Relaxed structures from a DFT study of W substituting for Si at the (103)[010] symmetric tilt grain boundary in C11b WSi2

They can include metastable forms and reference structures, such as a clean host or a free molecule. Learned potentials proposed many of the starting structures, and made any amorphous part.

A slab (Si139W71), relaxed in r2SCAN with the first 15 atoms held:
210
Lattice="8.029 -6.1993 0 8.029 6.1993 0 0 0 39.41" pbc="T T F"
Si 8.028 -5.709 20.717
W 6.422 -3.69 20.716
W 9.634 -3.69 20.716
Si 4.816 -1.646 20.717
Si 8.028 -1.646 20.717
Si 11.24 -1.646 20.717
Si 3.211 0.49 20.717
Si 6.422 0.49 20.717
Si 9.634 0.49 20.717
Si 12.845 0.49 20.717
W 4.816 2.509 20.716
W 8.028 2.509 20.716
W 11.24 2.509 20.716
Si 6.422 4.553 20.717
Si 9.634 4.553 20.717
Si 7.772 1.739 6.318
Si 11.5 1.741 6.321
Si 6.669 -0.516 6.396
Si 12.604 -0.516 6.398
Si 9.636 -4.573 6.523
Si 3.164 -0.538 6.455
W 9.637 0.021 6.532
Si 8.08 5.66 6.457
Si 6.546 -4.413 6.601
W 4.915 -2.494 6.649
Si 4.699 1.785 6.599
W 9.637 3.557 6.614
W 6.329 3.705 6.648
W 8.176 -2.461 6.692
W 11.098 -2.461 6.692
Si 3.216 -2.121 8.5
W 1.608 -0.038 8.545
W 4.831 0.008 8.502
W 14.442 0.008 8.501
Si 9.637 2.02 8.529
Si 6.413 2.055 8.537
Si 12.861 2.055 8.537
Si 8.029 4.077 8.499
Si 8.07 -4.152 8.576
Si 6.439 -2.077 8.579
Si 9.637 -2.065 8.641
Si 12.834 -2.077 8.579
W 8.026 -0.024 8.623
W 11.248 -0.024 8.625
Si 3.175 2.047 8.576
Si 8.026 -5.802 10.556
W 6.437 -3.734 10.615
W 9.637 -3.732 10.632
Si 4.817 -1.674 10.579
Si 8.026 -1.664 10.628
Si 11.247 -1.664 10.628
Si 3.218 0.398 10.557
Si 6.397 0.424 10.582
Si 9.637 0.418 10.607
Si 12.876 0.424 10.583
W 4.808 2.466 10.615
W 8.023 2.467 10.598
W 11.251 2.466 10.599
Si 6.428 4.526 10.579
Si 9.637 4.517 10.569
Si 4.82 -3.305 12.601
Si 8.029 -3.308 12.617
Si 11.244 -3.308 12.617
W 3.212 -1.25 12.608
W 6.418 -1.243 12.624
W 9.637 -1.245 12.638
W 12.856 -1.244 12.624
Si 1.608 0.806 12.616
Si 4.812 0.816 12.622
Si 8.025 0.817 12.623
Si 11.248 0.818 12.623
Si 14.461 0.816 12.621
Si 6.424 2.894 12.601
Si 9.637 2.89 12.594
W 8.032 4.949 12.608
W 8.031 -4.956 14.645
Si 1.607 -0.815 14.623
Si 4.815 -0.814 14.627
Si 8.027 -0.812 14.632
Si 11.246 -0.812 14.631
Si 14.458 -0.814 14.627
W 3.212 1.244 14.645
W 6.423 1.247 14.643
W 9.636 1.247 14.642
W 12.85 1.247 14.643
Si 8.032 3.305 14.645
Si 11.241 3.305 14.645
Si 6.423 -2.892 14.651
Si 9.636 -2.894 14.656
Si 4.821 3.307 14.651
Si 6.425 -4.522 16.652
Si 9.636 -4.523 16.653
W 4.817 -2.461 16.665
W 8.029 -2.461 16.667
W 11.243 -2.461 16.667
Si 3.212 -0.407 16.667
Si 6.423 -0.406 16.668
Si 9.636 -0.406 16.668
Si 12.849 -0.406 16.668
Si 4.819 1.678 16.652
Si 8.031 1.678 16.651
Si 11.242 1.678 16.651
W 6.426 3.739 16.665
W 9.636 3.738 16.664
Si 8.031 5.792 16.667
Si 8.03 -4.115 18.689
Si 3.212 -2.034 18.689
Si 6.424 -2.034 18.69
Si 9.636 -2.034 18.691
Si 12.848 -2.034 18.69
W 1.608 0.023 18.678
W 4.819 0.023 18.677
W 8.031 0.023 18.677
W 11.243 0.023 18.677
W 14.455 0.023 18.677
Si 3.213 2.084 18.689
Si 6.424 2.084 18.688
Si 9.636 2.084 18.688
Si 12.847 2.084 18.688
Si 8.031 4.165 18.69
Si 8.026 -4.116 22.747
Si 3.209 -2.036 22.746
Si 6.42 -2.036 22.746
Si 9.632 -2.035 22.746
Si 12.843 -2.036 22.746
Si 3.209 2.083 22.748
Si 6.42 2.083 22.747
Si 9.632 2.083 22.747
Si 12.844 2.083 22.747
Si 8.026 4.164 22.746
W 1.601 0.022 22.754
W 4.812 0.022 22.754
W 8.024 0.022 22.754
W 11.236 0.022 22.754
W 14.447 0.022 22.754
Si 6.421 -4.52 24.784
Si 9.632 -4.52 24.784
W 4.815 -2.461 24.765
W 8.026 -2.461 24.765
W 11.238 -2.461 24.765
Si 3.209 -0.405 24.767
Si 6.421 -0.405 24.767
Si 9.632 -0.405 24.767
Si 12.844 -0.405 24.767
Si 4.815 1.679 24.784
Si 8.026 1.679 24.784
Si 11.238 1.679 24.784
W 6.421 3.738 24.765
W 9.632 3.738 24.765
Si 8.026 5.794 24.767
W 8.026 -4.952 26.792
Si 6.421 -2.892 26.789
Si 9.632 -2.892 26.789
Si 1.603 -0.814 26.805
Si 4.815 -0.814 26.805
Si 8.026 -0.814 26.805
Si 11.238 -0.814 26.805
Si 14.45 -0.814 26.805
W 3.209 1.248 26.792
W 6.42 1.248 26.792
W 9.632 1.248 26.792
W 12.844 1.248 26.792
Si 4.815 3.308 26.789
Si 8.026 3.308 26.789
Si 11.238 3.308 26.789
Si 4.815 -3.297 28.841
Si 8.027 -3.297 28.841
Si 11.238 -3.297 28.841
W 3.209 -1.237 28.793
W 6.421 -1.237 28.793
W 9.632 -1.237 28.793
W 12.844 -1.237 28.793
Si 1.603 0.827 28.817
Si 4.815 0.827 28.817
Si 8.027 0.827 28.817
Si 11.238 0.826 28.817
Si 14.45 0.827 28.817
Si 6.421 2.903 28.841
Si 9.633 2.903 28.841
W 8.026 4.962 28.793
Si 4.815 -1.659 30.849
Si 8.027 -1.659 30.849
Si 11.238 -1.659 30.849
Si 6.421 4.54 30.849
Si 9.633 4.54 30.849
Si 8.027 -5.804 30.851
W 6.421 -3.717 30.863
W 9.632 -3.717 30.863
Si 3.21 0.395 30.851
Si 6.421 0.395 30.851
Si 9.633 0.395 30.851
Si 12.845 0.395 30.851
W 4.815 2.482 30.863
W 8.026 2.483 30.863
W 11.238 2.483 30.863
W 1.606 -0.039 32.744
W 4.817 -0.039 32.744
W 8.029 -0.039 32.744
W 11.24 -0.039 32.744
W 14.452 -0.04 32.744
Si 3.205 -2.002 32.826
Si 6.417 -2.002 32.826
Si 9.628 -2.002 32.826
Si 12.84 -2.002 32.826
Si 8.022 4.198 32.826
Si 8.03 -4.215 32.917
Si 3.213 1.984 32.917
Si 6.424 1.984 32.917
Si 9.636 1.984 32.917
Si 12.847 1.984 32.917

A slab (Si139W71), relaxed in r2SCAN with the first 15 atoms held:
210
Lattice="8.029 -6.1993 0 8.029 6.1993 0 0 0 39.41" pbc="T T F"
Si 8.028 -5.709 20.717
W 6.422 -3.69 20.716
W 9.634 -3.69 20.716
Si 4.816 -1.646 20.717
Si 8.028 -1.646 20.717
Si 11.24 -1.646 20.717
Si 3.211 0.49 20.717
Si 6.422 0.49 20.717
Si 9.634 0.49 20.717
Si 12.845 0.49 20.717
W 4.816 2.509 20.716
W 8.028 2.509 20.716
W 11.24 2.509 20.716
Si 6.422 4.553 20.717
Si 9.634 4.553 20.717
Si 3.217 -0.508 6.494
Si 6.427 -0.508 6.494
Si 9.64 -0.508 6.494
Si 12.851 -0.508 6.494
Si 8.033 5.692 6.494
Si 6.42 -4.494 6.585
Si 9.631 -4.493 6.585
Si 4.814 1.705 6.585
Si 8.026 1.706 6.586
Si 11.237 1.706 6.585
W 4.821 -2.532 6.667
W 8.032 -2.531 6.667
W 11.244 -2.532 6.667
W 6.426 3.668 6.667
W 9.638 3.668 6.667
W 1.607 -0.009 8.549
W 4.818 -0.009 8.549
W 8.03 -0.009 8.549
W 11.241 -0.009 8.549
W 14.453 -0.009 8.549
Si 8.03 -4.151 8.563
Si 3.213 -2.097 8.56
Si 6.425 -2.097 8.56
Si 9.637 -2.097 8.56
Si 12.848 -2.097 8.56
Si 3.213 2.048 8.563
Si 6.424 2.048 8.563
Si 9.636 2.048 8.563
Si 12.848 2.048 8.563
Si 8.031 4.103 8.56
Si 8.03 -5.788 10.57
W 6.424 -3.729 10.617
W 9.636 -3.729 10.617
Si 4.818 -1.666 10.595
Si 8.03 -1.666 10.595
Si 11.242 -1.666 10.595
Si 3.213 0.411 10.571
Si 6.424 0.411 10.57
Si 9.636 0.411 10.57
Si 12.848 0.411 10.571
W 4.818 2.47 10.617
W 8.03 2.47 10.617
W 11.241 2.47 10.617
Si 6.424 4.534 10.595
Si 9.636 4.534 10.595
Si 4.818 -3.306 12.606
Si 8.03 -3.306 12.606
Si 11.242 -3.306 12.606
W 3.213 -1.244 12.619
W 6.424 -1.244 12.619
W 9.636 -1.244 12.619
W 12.847 -1.244 12.619
Si 1.607 0.816 12.619
Si 4.818 0.816 12.619
Si 8.03 0.816 12.619
Si 11.241 0.816 12.619
Si 14.453 0.816 12.619
Si 6.424 2.893 12.606
Si 9.636 2.893 12.606
W 8.03 4.956 12.619
W 8.03 -4.952 14.644
Si 6.424 -2.892 14.649
Si 9.635 -2.892 14.649
Si 1.607 -0.812 14.627
Si 4.818 -0.812 14.627
Si 8.03 -0.812 14.627
Si 11.241 -0.812 14.627
Si 14.453 -0.812 14.627
W 3.212 1.247 14.645
W 6.424 1.247 14.645
W 9.635 1.247 14.645
W 12.847 1.247 14.645
Si 4.818 3.307 14.649
Si 8.03 3.307 14.649
Si 11.241 3.307 14.649
Si 6.424 -4.521 16.651
Si 9.635 -4.521 16.651
W 4.818 -2.46 16.666
W 8.029 -2.46 16.666
W 11.241 -2.46 16.666
Si 3.212 -0.406 16.667
Si 6.424 -0.406 16.667
Si 9.635 -0.406 16.667
Si 12.847 -0.406 16.667
Si 4.818 1.678 16.651
Si 8.03 1.678 16.651
Si 11.241 1.678 16.651
W 6.424 3.739 16.666
W 9.635 3.739 16.666
Si 8.029 5.794 16.667
Si 8.029 -4.115 18.688
Si 3.212 -2.034 18.689
Si 6.424 -2.034 18.69
Si 9.635 -2.034 18.69
Si 12.846 -2.034 18.69
W 1.606 0.023 18.678
W 4.818 0.023 18.678
W 8.03 0.023 18.677
W 11.241 0.023 18.678
W 14.453 0.023 18.678
Si 3.212 2.085 18.688
Si 6.423 2.085 18.688
Si 9.635 2.085 18.688
Si 12.847 2.085 18.688
Si 8.029 4.166 18.69
Si 8.027 -4.116 22.747
Si 3.21 -2.035 22.746
Si 6.421 -2.035 22.745
Si 9.633 -2.036 22.745
Si 12.845 -2.035 22.745
Si 3.209 2.083 22.747
Si 6.421 2.083 22.747
Si 9.633 2.083 22.747
Si 12.845 2.084 22.747
Si 8.026 4.164 22.746
W 1.603 0.022 22.754
W 4.814 0.022 22.755
W 8.026 0.022 22.753
W 11.238 0.022 22.754
W 14.449 0.022 22.755
Si 6.42 -4.521 24.783
Si 9.633 -4.522 24.784
W 4.815 -2.461 24.766
W 8.027 -2.461 24.764
W 11.239 -2.462 24.764
Si 3.21 -0.405 24.768
Si 6.421 -0.406 24.767
Si 9.633 -0.406 24.767
Si 12.845 -0.405 24.767
Si 4.817 1.678 24.783
Si 8.027 1.68 24.784
Si 11.239 1.68 24.784
W 6.422 3.738 24.766
W 9.633 3.738 24.767
Si 8.027 5.794 24.768
W 8.025 -4.952 26.792
Si 6.422 -2.894 26.789
Si 9.633 -2.895 26.783
Si 1.604 -0.815 26.81
Si 4.82 -0.814 26.808
Si 8.024 -0.814 26.803
Si 11.243 -0.814 26.803
Si 14.446 -0.814 26.808
W 3.212 1.247 26.792
W 6.422 1.247 26.792
W 9.633 1.247 26.794
W 12.844 1.247 26.792
Si 4.815 3.306 26.789
Si 8.027 3.309 26.791
Si 11.239 3.309 26.791
Si 4.811 -3.293 28.838
Si 8.011 -3.303 28.838
Si 11.256 -3.303 28.838
W 3.213 -1.236 28.802
W 6.425 -1.241 28.793
W 9.633 -1.244 28.793
W 12.842 -1.241 28.793
Si 1.604 0.823 28.812
Si 4.821 0.824 28.82
Si 8.025 0.825 28.815
Si 11.242 0.825 28.815
Si 14.446 0.823 28.82
Si 6.427 2.906 28.838
Si 9.634 2.908 28.839
W 8.025 4.963 28.802
W 9.633 -3.687 30.836
Si 9.634 0.421 30.82
Si 8.011 -5.796 30.865
W 6.41 -3.73 30.855
Si 4.832 -1.67 30.863
Si 8.058 -1.669 30.851
Si 11.209 -1.67 30.852
Si 3.227 0.404 30.864
Si 6.435 0.387 30.854
Si 12.831 0.387 30.853
W 4.829 2.469 30.855
W 8.03 2.493 30.869
W 11.237 2.493 30.867
Si 6.405 4.53 30.862
Si 9.633 4.564 30.863
W 8.118 -0.087 32.744
W 11.152 -0.087 32.744
W 1.606 0.031 32.746
W 4.871 -0.063 32.769
W 14.394 -0.061 32.769
Si 8.033 4.223 32.85
Si 6.593 -2.052 32.894
Si 12.673 -2.055 32.898
Si 3.204 -1.98 32.851
Si 6.439 1.954 32.922
Si 9.636 2.036 32.894
Si 12.824 1.955 32.922
Si 7.877 -4.244 32.985
Si 3.363 1.955 32.985
W 9.631 -2.237 33.077

A slab (Si139W71), relaxed in r2SCAN with the first 15 atoms held:
210
Lattice="8.029 -6.1993 0 8.029 6.1993 0 0 0 39.41" pbc="T T F"
Si 8.028 -5.709 20.717
W 6.422 -3.69 20.716
W 9.634 -3.69 20.716
Si 4.816 -1.646 20.717
Si 8.028 -1.646 20.717
Si 11.24 -1.646 20.717
Si 3.211 0.49 20.717
Si 6.422 0.49 20.717
Si 9.634 0.49 20.717
Si 12.845 0.49 20.717
W 4.816 2.509 20.716
W 8.028 2.509 20.716
W 11.24 2.509 20.716
Si 6.422 4.553 20.717
Si 9.634 4.553 20.717
Si 3.217 -0.507 6.494
Si 6.428 -0.507 6.494
Si 9.64 -0.507 6.494
Si 12.852 -0.507 6.494
Si 8.034 5.692 6.494
Si 6.42 -4.493 6.585
Si 9.632 -4.493 6.585
Si 4.815 1.707 6.585
Si 8.026 1.707 6.585
Si 11.238 1.707 6.585
W 4.821 -2.531 6.667
W 8.033 -2.531 6.667
W 11.245 -2.531 6.667
W 6.427 3.669 6.667
W 9.639 3.669 6.667
W 1.607 -0.009 8.549
W 4.819 -0.009 8.549
W 8.03 -0.009 8.549
W 11.242 -0.009 8.549
W 14.453 -0.009 8.549
Si 8.031 -4.15 8.562
Si 3.214 -2.096 8.56
Si 6.426 -2.096 8.56
Si 9.637 -2.096 8.56
Si 12.849 -2.096 8.56
Si 3.214 2.049 8.562
Si 6.425 2.049 8.562
Si 9.637 2.049 8.562
Si 12.848 2.049 8.562
Si 8.031 4.104 8.56
Si 8.031 -5.788 10.57
W 6.425 -3.728 10.617
W 9.636 -3.728 10.617
Si 4.819 -1.665 10.594
Si 8.031 -1.665 10.594
Si 11.242 -1.665 10.594
Si 3.213 0.412 10.57
Si 6.425 0.412 10.57
Si 9.636 0.412 10.57
Si 12.848 0.412 10.57
W 4.819 2.471 10.617
W 8.03 2.471 10.617
W 11.242 2.471 10.617
Si 6.425 4.535 10.594
Si 9.636 4.535 10.594
Si 4.819 -3.306 12.606
Si 8.031 -3.306 12.606
Si 11.242 -3.306 12.606
W 3.213 -1.243 12.619
W 6.425 -1.243 12.619
W 9.636 -1.243 12.619
W 12.848 -1.243 12.619
Si 1.607 0.816 12.619
Si 4.819 0.816 12.619
Si 8.03 0.816 12.619
Si 11.242 0.816 12.619
Si 14.454 0.816 12.619
Si 6.425 2.894 12.606
Si 9.636 2.894 12.606
W 8.03 4.956 12.619
W 8.03 -4.952 14.644
Si 6.425 -2.892 14.649
Si 9.636 -2.892 14.649
Si 1.607 -0.811 14.627
Si 4.819 -0.811 14.627
Si 8.03 -0.811 14.627
Si 11.242 -0.811 14.627
Si 14.454 -0.811 14.627
W 3.213 1.247 14.644
W 6.424 1.247 14.644
W 9.636 1.247 14.644
W 12.848 1.247 14.644
Si 4.819 3.308 14.649
Si 8.03 3.308 14.649
Si 11.242 3.308 14.649
Si 6.425 -4.521 16.651
Si 9.636 -4.521 16.651
W 4.819 -2.46 16.666
W 8.03 -2.46 16.666
W 11.242 -2.46 16.666
Si 3.213 -0.405 16.666
Si 6.424 -0.405 16.666
Si 9.636 -0.405 16.666
Si 12.847 -0.405 16.666
Si 4.818 1.678 16.651
Si 8.03 1.678 16.651
Si 11.242 1.678 16.651
W 6.424 3.739 16.666
W 9.636 3.739 16.666
Si 8.03 5.794 16.666
Si 8.03 -4.115 18.687
Si 3.212 -2.033 18.689
Si 6.424 -2.033 18.689
Si 9.636 -2.033 18.689
Si 12.847 -2.034 18.689
W 1.607 0.024 18.678
W 4.819 0.023 18.677
W 8.031 0.023 18.678
W 11.243 0.023 18.677
W 14.454 0.023 18.678
Si 3.212 2.085 18.687
Si 6.424 2.085 18.687
Si 9.636 2.085 18.687
Si 12.847 2.085 18.687
Si 8.03 4.166 18.689
Si 8.026 -4.115 22.746
Si 3.21 -2.035 22.745
Si 6.421 -2.034 22.746
Si 9.631 -2.034 22.746
Si 12.842 -2.035 22.745
Si 3.21 2.084 22.747
Si 6.421 2.084 22.746
Si 9.631 2.084 22.746
Si 12.843 2.084 22.747
Si 8.026 4.165 22.743
W 1.602 0.023 22.755
W 4.815 0.023 22.756
W 8.024 0.022 22.758
W 11.234 0.023 22.755
W 14.447 0.023 22.755
Si 6.418 -4.519 24.779
Si 9.634 -4.519 24.779
W 4.817 -2.46 24.767
W 8.026 -2.461 24.773
W 11.236 -2.46 24.767
Si 3.212 -0.405 24.764
Si 6.423 -0.405 24.771
Si 9.63 -0.405 24.771
Si 12.84 -0.405 24.764
Si 4.821 1.679 24.783
Si 8.026 1.678 24.787
Si 11.231 1.679 24.783
W 6.421 3.738 24.763
W 9.631 3.738 24.763
Si 8.026 5.795 24.764
W 8.026 -4.947 26.79
Si 6.419 -2.89 26.791
Si 9.633 -2.891 26.79
Si 1.609 -0.816 26.795
Si 4.822 -0.81 26.811
Si 8.026 -0.812 26.819
Si 11.231 -0.809 26.809
Si 14.443 -0.816 26.795
W 6.422 1.243 26.803
W 9.63 1.243 26.803
W 3.217 1.252 26.783
W 12.836 1.252 26.784
Si 4.819 3.31 26.784
Si 8.025 3.304 26.787
Si 11.233 3.309 26.784
Si 4.793 -3.292 28.816
Si 8.026 -3.271 28.836
Si 11.261 -3.292 28.814
W 3.217 -1.237 28.787
W 6.431 -1.234 28.839
W 9.621 -1.234 28.837
W 12.834 -1.236 28.787
Si 1.611 0.822 28.78
Si 4.824 0.829 28.828
Si 11.229 0.83 28.827
Si 14.442 0.825 28.782
W 8.025 4.957 28.776
Si 8.025 0.817 28.859
Si 6.422 2.9 28.852
Si 9.629 2.9 28.851
Si 8.025 -5.81 30.78
W 6.343 -3.761 30.793
W 9.713 -3.771 30.789
Si 3.233 0.393 30.831
Si 12.82 0.396 30.83
Si 6.424 4.561 30.825
Si 9.626 4.559 30.826
Si 4.83 -1.627 30.873
Si 11.216 -1.627 30.874
Si 6.448 0.398 30.913
Si 9.605 0.404 30.908
W 4.8 2.514 30.891
W 8.026 2.494 30.894
W 11.249 2.512 30.887
W 8.042 -1.859 31.186
W 1.563 0.019 32.695
W 14.488 0.02 32.695
Si 8.029 -4.173 32.824
Si 3.099 -1.941 32.82
Si 12.943 -1.935 32.814
W 4.728 0.033 32.769
W 11.318 0.037 32.767
Si 8.02 4.227 32.827
W 8.029 -0.066 32.862
Si 6.368 2.018 32.934
Si 9.686 2.022 32.936
Si 6.14 -1.994 33.05
Si 3.086 2.045 32.961
Si 12.964 2.046 32.958
Si 9.917 -1.998 33.073
